Relaxed crystal structures

LaBO3 (C2/c), relaxed in r2SCAN+rVV10:
{"group": "C2/c", "cell": {"a": 11.914, "b": 6.887, "c": 9.946, "beta": 113.14}, "sites": [["La", "4c", 0.25, 0.25, 0], ["La", "8f", 0.0861, 0.2577, 0.4992], ["B", "8f", 0.1155, 0.0333, 0.2473], ["B", "4e", 0, 0.686, 0.25], ["O", "8f", 0.1248, 0.0883, 0.1116], ["O", "8f", 0.2157, 0.0872, 0.3833], ["O", "8f", 0.046, 0.5757, 0.3855], ["O", "8f", 0.398, 0.3145, 0.2521], ["O", "4e", 0, 0.1228, 0.25]]}

LaBO3 (C2/c), relaxed in HSEsol:
{"group": "C2/c", "cell": {"a": 11.846, "b": 6.845, "c": 9.878, "beta": 113.23}, "sites": [["La", "4c", 0.25, 0.25, 0], ["La", "8f", 0.0859, 0.2572, 0.4993], ["B", "8f", 0.1151, 0.0329, 0.2477], ["B", "4e", 0, 0.6867, 0.25], ["O", "8f", 0.1244, 0.0879, 0.1115], ["O", "8f", 0.2155, 0.0867, 0.3845], ["O", "8f", 0.0461, 0.5766, 0.3862], ["O", "8f", 0.3982, 0.3147, 0.252], ["O", "4e", 0, 0.1224, 0.25]]}

LaAsO3 (P21/m), relaxed in r2SCAN+rVV10:
{"group": "P2_1/m", "cell": {"a": 4.425, "b": 5.295, "c": 6.582, "beta": 114.9}, "sites": [["La", "2e", 0.3665, 0.25, 0.7033], ["As", "2e", 0.0682, 0.25, 0.1456], ["O", "2e", 0.451, 0.25, 0.122], ["O", "4f", 0.1487, 0.0019, 0.3419]]}

LaAlO3 (R-3c), relaxed in r2SCAN+rVV10:
{"group": "R-3c", "cell": {"a": 5.352, "c": 13.074}, "sites": [["La", "6a", 0, 0, 0.25], ["Al", "6b", 0, 0, 0], ["O", "18e", 0.5282, 0, 0.25]]}
